Relaxed crystal structures

BaNiCu4 (P-6m2), relaxed in r2SCAN:
{"group": "P-6m2", "cell": {"a": 5.31, "c": 3.955}, "sites": [["Ba", "1a", 0, 0, 0], ["Ni", "1c", "1/3", "2/3", 0], ["Cu", "1e", "2/3", "1/3", 0], ["Cu", "3k", 0.4982, 0.5018, 0.5]]}

Ba3NiCu2 (Cmcm), relaxed in r2SCAN:
{"group": "Cmcm", "cell": {"a": 4.413, "b": 13.683, "c": 13.282}, "sites": [["Ba", "4c", 0, 0.126, 0.25], ["Ba", "8f", 0, 0.1291, 0.5913], ["Ni", "4c", 0, 0.471, 0.25], ["Cu", "8f", 0, 0.4601, 0.5833]]}

Ba5NiCu4 (Cmcm), relaxed in r2SCAN:
{"group": "Cmcm", "cell": {"a": 4.39, "b": 14.213, "c": 22.232}, "sites": [["Ba", "4c", 0, 0.1245, 0.25], ["Ba", "8f", 0, 0.1281, 0.4507], ["Ba", "8f", 0, 0.125, 0.6556], ["Ni", "4c", 0, 0.475, 0.25], ["Cu", "8f", 0, 0.4634, 0.4496], ["Cu", "8f", 0, 0.4622, 0.6503]]}

Sr3NiCu2 (Cmcm), relaxed in r2SCAN:
{"group": "Cmcm", "cell": {"a": 4.416, "b": 11.532, "c": 12.904}, "sites": [["Sr", "4c", 0, 0.1367, 0.25], ["Sr", "8f", 0, 0.1394, 0.5887], ["Ni", "4c", 0, 0.4537, 0.25], ["Cu", "8f", 0, 0.4497, 0.5848]]}

Ba2Sr3NiCu4 (Cmcm), relaxed in r2SCAN:
{"group": "Cmcm", "cell": {"a": 4.469, "b": 11.865, "c": 22.139}, "sites": [["Sr", "4c", 0, 0.1351, 0.25], ["Ba", "8f", 0, 0.1416, 0.4476], ["Sr", "8f", 0, 0.1359, 0.6575], ["Ni", "4c", 0, 0.4523, 0.25], ["Cu", "8f", 0, 0.4513, 0.4472], ["Cu", "8f", 0, 0.453, 0.6545]]}

Sr3NiCu2 (Cmcm), relaxed in PBEsol:
{"group": "Cmcm", "cell": {"a": 4.325, "b": 11.36, "c": 12.769}, "sites": [["Sr", "4c", 0, 0.1373, 0.25], ["Sr", "8f", 0, 0.1399, 0.5888], ["Ni", "4c", 0, 0.451, 0.25], ["Cu", "8f", 0, 0.4477, 0.5845]]}

Sr5NiCu4 (Cmcm), relaxed in r2SCAN:
{"group": "Cmcm", "cell": {"a": 4.417, "b": 11.638, "c": 21.624}, "sites": [["Sr", "4c", 0, 0.1368, 0.25], ["Sr", "8f", 0, 0.1394, 0.4492], ["Sr", "8f", 0, 0.1384, 0.6545], ["Ni", "4c", 0, 0.4543, 0.25], ["Cu", "8f", 0, 0.4488, 0.4494], ["Cu", "8f", 0, 0.4493, 0.6516]]}

Sr2NiCu (Amm2), relaxed in r2SCAN:
{"group": "Amm2", "cell": {"a": 4.27, "b": 4.402, "c": 11.441}, "sites": [["Sr", "2a", 0, 0, 0.139], ["Cu", "2a", 0, 0, 0.4504], ["Sr", "2b", 0.5, 0, 0.8614], ["Ni", "2b", 0.5, 0, 0.5459]]}

Sr2CaNiCu2 (Cmcm), relaxed in r2SCAN:
{"group": "Cmcm", "cell": {"a": 4.304, "b": 11.33, "c": 12.769}, "sites": [["Ca", "4c", 0, 0.1298, 0.25], ["Sr", "8f", 0, 0.1429, 0.5909], ["Ni", "4c", 0, 0.4571, 0.25], ["Cu", "8f", 0, 0.4458, 0.5852]]}

BaSrNiCu2 (Cmcm), relaxed in r2SCAN:
{"group": "Cmcm", "cell": {"a": 4.295, "b": 28.131, "c": 4.189}, "sites": [["Sr", "4c", 0, 0.4338, 0.25], ["Ba", "4c", 0, 0.6931, 0.25], ["Cu", "4c", 0, 0.0219, 0.25], ["Cu", "4c", 0, 0.1086, 0.25], ["Ni", "4c", 0, 0.8507, 0.25]]}

Ba2Sr2NiCu4Ga (P21/m), relaxed in r2SCAN:
{"group": "P2_1/m", "cell": {"a": 8.662, "b": 4.264, "c": 14.995, "beta": 98.31}, "sites": [["Sr", "2e", 0.2221, 0.25, 0.8774], ["Sr", "2e", 0.716, 0.25, 0.8775], ["Ba", "2e", 0.3436, 0.25, 0.3777], ["Ba", "2e", 0.8444, 0.25, 0.3763], ["Cu", "2e", 0.0109, 0.25, 0.0416], ["Cu", "2e", 0.5104, 0.25, 0.0414], ["Ga", "2e", 0.0535, 0.25, 0.2087], ["Cu", "2e", 0.5515, 0.25, 0.2067], ["Ni", "2e", 0.9306, 0.25, 0.7208], ["Cu", "2e", 0.4291, 0.25, 0.7141]]}

Sr3NiCu2 (C2/m), relaxed in r2SCAN:
{"group": "C2/m", "cell": {"a": 11.513, "b": 4.412, "c": 12.949, "beta": 89.73}, "sites": [["Sr", "4i", 0.1372, 0, 0.0765], ["Sr", "4i", 0.1401, 0, 0.4139], ["Sr", "4i", 0.1391, 0, 0.7599], ["Ni", "4i", 0.4555, 0, 0.0808], ["Cu", "4i", 0.4494, 0, 0.4152], ["Cu", "4i", 0.4498, 0, 0.7548]]}

Sr3NiCu3 (C2/m), relaxed in r2SCAN:
{"group": "C2/m", "cell": {"a": 19.489, "b": 4.331, "c": 8.47, "beta": 102.61}, "sites": [["Sr", "4i", 0.5017, 0, 0.2505], ["Sr", "4i", 0.6811, 0, 0.0999], ["Sr", "4i", 0.6802, 0, 0.5812], ["Cu", "4i", 0.0643, 0, 0.0363], ["Cu", "4i", 0.0641, 0, 0.5277], ["Ni", "4i", 0.1261, 0, 0.3133], ["Cu", "4i", 0.1265, 0, 0.8135]]}

Sr3NiCu2 (Cmcm), relaxed in r2SCAN:
{"group": "Cmcm", "cell": {"a": 12.719, "b": 7.307, "c": 15.727}, "sites": [["Sr", "8f", 0, 0.3333, 0.1241], ["Sr", "16h", 0.3374, 0.3328, 0.1236], ["Ni", "4c", 0, 0.6717, 0.25], ["Ni", "4c", 0, 0.9945, 0.25], ["Cu", "8g", 0.3356, 0.6635, 0.25], ["Cu", "8g", 0.3355, 0.0024, 0.25]]}

Sr3NiCu2 (P-3m1), relaxed in r2SCAN:
{"group": "P-3m1", "cell": {"a": 4.222, "c": 23.6}, "sites": [["Sr", "2c", 0, 0, 0.082], ["Sr", "2d", "1/3", "2/3", 0.2479], ["Sr", "2d", "1/3", "2/3", 0.4197], ["Ni", "2d", "1/3", "2/3", 0.0002], ["Cu", "2c", 0, 0, 0.3334], ["Cu", "2d", "1/3", "2/3", 0.6663]]}

Sr3NiCu2 (Pnma), relaxed in r2SCAN:
{"group": "Pnma", "cell": {"a": 8.191, "b": 12.952, "c": 6.169}, "sites": [["Sr", "4c", 0.1822, 0.25, 0.1268], ["Sr", "8d", 0.1819, 0.5886, 0.1309], ["Ni", "4c", 0.0229, 0.25, 0.5764], ["Cu", "8d", 0.0238, 0.5846, 0.5888]]}
